Relaxed surfaces of MgCdZn2Se4 (I-42m)

Miller indices refer to the conventional cell with roughly a = 5.9 Å, c = 11.9 Å. A slab's termination, or an adsorbate's site, needn't be the most stable one. Unless it was free, the lattice is the bulk crystal's, which may come from another functional.

A (110) slab (3 Cd, 3 Mg, 12 Se and 6 Zn atoms), relaxed in r2SCAN+rVV10 with the first 8 atoms held:
24
Lattice="7.1726 0 0 -2.4906 6.7263 0 0 0 24.675" pbc="T T F"
Zn 3.586 0 11.338
Se 3.638 2.46 11.288
Zn -1.245 3.363 11.338
Se -1.193 5.823 11.389
Mg 0 0 13.387
Se -0.156 2.543 13.387
Cd 2.341 3.363 13.387
Se 2.243 5.99 13.387
Se -1.204 5.831 7
Se 3.591 2.493 7.088
Zn 3.288 0.206 7.737
Zn 5.63 3.572 7.737
Mg 2.393 3.327 9.185
Cd -2.417 6.675 9.172
Se -0.05 2.584 9.339
Se 2.241 5.876 9.339
Se -1.181 5.815 15.379
Se 3.647 2.454 15.496
Zn -1.207 3.34 15.503
Zn 1.131 6.699 15.503
Cd 6.851 0.224 17.028
Mg 2.036 3.576 17.065
Se -0.22 2.706 17.624
Se 2.069 5.993 17.624

A (102) slab (5 Cd, 5 Mg, 20 Se and 10 Zn atoms), relaxed in r2SCAN+rVV10:
40
Lattice="5.795 0 0 0 16.5212 0 0 0 22.8439" pbc="T T F"
Se 4.477 10.349 7.026
Se 4.377 2.025 7.101
Se 4.203 6.409 7.175
Se 4.247 14.601 7.227
Cd 5.483 4.254 7.738
Mg 5.537 12.513 7.691
Zn 5.464 0.038 7.816
Zn 5.472 8.328 7.782
Mg 3.003 2.152 9.243
Cd 3.056 10.428 9.231
Se 1.583 0.026 9.267
Zn 3.021 6.301 9.299
Se 1.526 8.273 9.312
Zn 3.026 14.535 9.327
Se 1.532 12.579 9.439
Se 1.609 4.288 9.464
Se 4.455 6.281 11.334
Cd 0.085 0.13 11.422
Se 4.379 2.304 11.436
Zn 0.096 4.269 11.408
Mg 0.112 8.391 11.422
Zn 0.096 12.512 11.436
Se 4.379 14.477 11.408
Se 4.455 10.5 11.51
Se 1.532 4.202 13.404
Se 1.609 12.494 13.38
Zn 3.026 2.246 13.517
Se 1.526 8.509 13.532
Zn 3.021 10.48 13.545
Se 1.583 0.234 13.577
Cd 3.056 6.353 13.613
Mg 3.003 14.629 13.601
Zn 5.464 0.222 15.028
Zn 5.472 8.453 15.062
Cd 5.483 12.527 15.106
Mg 5.537 4.268 15.152
Se 4.247 2.18 15.617
Se 4.203 10.372 15.669
Se 4.377 14.756 15.743
Se 4.477 6.432 15.818

A (001) slab (3 Cd, 3 Mg, 12 Se and 6 Zn atoms), relaxed in r2SCAN+rVV10:
24
Lattice="5.795 0 0 0 5.795 0 0 0 32.0407" pbc="T T F"
Zn 0 2.898 8.393
Se 4.241 1.276 8.491
Se 1.554 4.519 8.491
Mg 0 0 10.112
Cd 2.898 2.898 10.131
Se 1.402 1.417 11.714
Se 4.393 4.378 11.714
Zn 2.898 0 13.065
Zn 0 2.898 13.087
Se 4.307 1.481 14.439
Se 1.488 4.314 14.439
Cd 0 0 16.02
Mg 2.898 2.898 16.02
Se 1.488 1.481 17.601
Se 4.307 4.314 17.601
Zn 2.898 0 18.975
Zn 0 2.898 18.954
Se 4.393 1.417 20.327
Se 1.402 4.378 20.327
Mg 0 0 21.929
Cd 2.898 2.898 21.91
Se 1.554 1.276 23.55
Se 4.241 4.519 23.55
Zn 0 2.898 23.648

A (103) slab (8 Cd, 8 Mg, 32 Se and 16 Zn atoms), relaxed in r2SCAN+rVV10 with the first 22 atoms held:
64
Lattice="10.8909 0 0 3.0835 11.1723 0 0 0 27.3781" pbc="T T F"
Se 1.538 1.116 11.588
Se 3.079 6.702 11.588
Cd 4.724 4.708 12.064
Cd 6.266 10.294 12.064
Se 7.158 5.576 12.541
Se 8.7 11.162 12.541
Zn 8.628 3.631 12.877
Zn 10.169 9.217 12.877
Se 10.925 4.462 13.172
Se 12.467 10.048 13.172
Mg 1.64 2.553 13.689
Mg 3.182 8.139 13.689
Se 3.998 3.368 14.206
Se 5.54 8.954 14.206
Zn 5.544 1.476 14.501
Zn 7.086 7.062 14.501
Se 7.803 2.392 14.837
Se 9.345 7.978 14.837
Cd 9.448 0.398 15.314
Cd 10.989 5.984 15.314
Se 0.991 1.267 15.79
Se 2.533 6.853 15.79
Se 2.392 0.739 7.546
Se 4.04 6.953 7.483
Mg 4.655 9.531 8.055
Se 6.48 0.167 8.181
Se 7.715 5.508 8.204
Zn 5.369 5.217 8.506
Zn 7.323 10.81 8.497
Se 11.88 4.386 9.068
Cd 9.379 3.839 9.212
Se 13.259 9.975 9.219
Cd 10.692 9.391 9.304
Zn 2.193 2.294 9.465
Zn 3.071 7.671 9.475
Se 4.569 3.3 9.824
Se 6.462 8.939 9.842
Mg 6.259 1.429 10.416
Mg 7.82 6.842 10.361
Se 8.652 2.082 10.985
Se 10.196 7.571 11.01
Zn 11.785 5.585 11.16
Zn 10.219 0.174 11.259
Zn 5.496 10.494 16.128
Zn 3.825 4.775 16.21
Se 4.735 0.139 16.414
Se 6.217 5.682 16.351
Mg 7.957 3.915 16.969
Mg 9.448 9.429 17.014
Se 11.731 10.426 17.511
Se 10.359 4.72 17.555
Zn 0.98 2.634 17.899
Zn 3.105 7.654 17.903
Cd 4.931 2.099 18.093
Cd 6.796 7.388 18.164
Se 4.912 9.252 18.177
Se 3.068 3.835 18.296
Zn 8.751 1.314 18.845
Zn 10.776 6.748 18.881
Se 7.106 2.919 19.161
Se 8.925 8.229 19.213
Mg 13.592 10.077 19.314
Se 10.912 1.383 19.805
Se 12.804 7.543 19.904
